Relaxed surfaces of MnO2 (P-3m1)

Miller indices refer to the conventional cell with roughly a = 2.9 Å, c = 4.6 Å. A slab's termination, or an adsorbate's site, needn't be the most stable one. Unless it was free, the lattice is the bulk crystal's, which may come from another functional.

A (0001) slab (2 Mn and 4 O atoms, net moment 6 μB), relaxed in r2SCAN:
6
Lattice="2.8677 0 0 -1.4338 2.4835 0 0 0 20.8431" pbc="T T F"
O 1.434 0.828 7.14
Mn 0 0 8.082
O 0 1.656 9.024
O 1.434 0.828 11.819
Mn 0 0 12.761
O 0 1.656 13.703

A (0001) slab with H added as an adsorbate (1 H, 14 Mn and 28 O atoms, net moment 41 μB), relaxed in r2SCAN with the first 21 atoms held:
43
Lattice="-1.4338 7.4504 0 -7.1692 2.4835 0 0 0 20.8431" pbc="T T F"
O -1.434 0.828 5.89
O -5.735 3.311 5.89
O -2.868 3.311 5.89
O -7.169 5.795 5.89
O -4.302 5.795 5.89
O -1.434 5.795 5.89
O -5.735 8.278 5.89
Mn 0 0 6.832
Mn -4.302 2.483 6.832
Mn -1.434 2.483 6.832
Mn -5.735 4.967 6.832
Mn -2.868 4.967 6.832
Mn -7.169 7.45 6.832
Mn -4.302 7.45 6.832
O -2.868 1.656 7.774
O -7.169 4.139 7.774
O -4.302 4.139 7.774
O -1.434 4.139 7.774
O -5.735 6.623 7.774
O -2.868 6.623 7.774
O -7.169 9.106 7.774
O -1.413 0.823 10.583
O -5.745 3.313 10.585
O -2.857 3.296 10.551
O -7.156 5.769 10.586
O -4.302 5.784 10.551
O -1.424 5.793 10.553
O -5.727 8.27 10.569
Mn -4.313 2.473 11.504
Mn -1.477 2.505 11.485
Mn -5.672 4.995 11.481
Mn -2.857 4.954 11.504
Mn -7.148 7.425 11.507
Mn -1.425 7.381 11.482
Mn -4.282 7.465 11.504
O -2.853 6.607 12.45
O -2.866 1.657 12.455
O -7.162 4.128 12.548
O -4.29 4.14 12.45
O -1.438 4.132 12.451
O -5.718 6.61 12.456
O -7.168 9.092 12.454
H -7.165 4.127 13.514

A (0001) slab (14 Mn and 28 O atoms, net moment 42 μB), relaxed in r2SCAN with the first 21 atoms held:
42
Lattice="-1.4338 7.4504 0 -7.1692 2.4835 0 0 0 20.8431" pbc="T T F"
O -1.434 0.828 5.89
O -5.735 3.311 5.89
O -2.868 3.311 5.89
O -7.169 5.795 5.89
O -4.302 5.795 5.89
O -1.434 5.795 5.89
O -5.735 8.278 5.89
Mn 0 0 6.832
Mn -4.302 2.483 6.832
Mn -1.434 2.483 6.832
Mn -5.735 4.967 6.832
Mn -2.868 4.967 6.832
Mn -7.169 7.45 6.832
Mn -4.302 7.45 6.832
O -2.868 1.656 7.774
O -7.169 4.139 7.774
O -4.302 4.139 7.774
O -1.434 4.139 7.774
O -5.735 6.623 7.774
O -2.868 6.623 7.774
O -7.169 9.106 7.774
O -1.428 0.802 10.554
O -5.727 3.285 10.555
O -2.862 3.285 10.551
O -7.161 5.77 10.555
O -4.295 5.772 10.552
O -1.425 5.769 10.552
O -5.728 8.253 10.555
Mn -4.295 2.458 11.496
Mn -1.427 2.459 11.495
Mn -5.727 4.942 11.496
Mn -2.86 4.941 11.49
Mn -7.161 7.425 11.496
Mn -4.294 7.427 11.496
Mn -8.596 9.908 11.495
O -2.861 1.629 12.438
O -7.163 4.114 12.437
O -4.292 4.114 12.435
O -1.428 4.115 12.435
O -5.729 6.599 12.438
O -2.861 6.595 12.435
O -7.161 9.081 12.438

A (0001) slab (14 Mn and 28 O atoms, net moment 42 μB), relaxed in HSE06+D4 with the first 21 atoms held:
42
Lattice="-1.4338 7.4504 0 -7.1692 2.4835 0 0 0 20.8431" pbc="T T F"
O -1.434 0.828 5.89
O -5.735 3.311 5.89
O -2.868 3.311 5.89
O -7.169 5.795 5.89
O -4.302 5.795 5.89
O -1.434 5.795 5.89
O -5.735 8.278 5.89
Mn 0 0 6.832
Mn -4.302 2.483 6.832
Mn -1.434 2.483 6.832
Mn -5.735 4.967 6.832
Mn -2.868 4.967 6.832
Mn -7.169 7.45 6.832
Mn -4.302 7.45 6.832
O -2.868 1.656 7.774
O -7.169 4.139 7.774
O -4.302 4.139 7.774
O -1.434 4.139 7.774
O -5.735 6.623 7.774
O -2.868 6.623 7.774
O -7.169 9.106 7.774
O -1.434 0.828 10.473
O -5.735 3.311 10.473
O -2.868 3.311 10.473
O -7.169 5.795 10.473
O -4.302 5.795 10.473
O -1.434 5.795 10.473
O -5.735 8.278 10.473
Mn 0 0 11.398
Mn -4.302 2.483 11.398
Mn -1.434 2.483 11.398
Mn -5.735 4.967 11.398
Mn -2.868 4.967 11.398
Mn -7.169 7.45 11.398
Mn -4.302 7.45 11.398
O -2.868 1.656 12.324
O -7.169 4.139 12.324
O -4.302 4.139 12.324
O -1.434 4.139 12.324
O -5.735 6.623 12.324
O -2.868 6.623 12.324
O -7.169 9.106 12.324
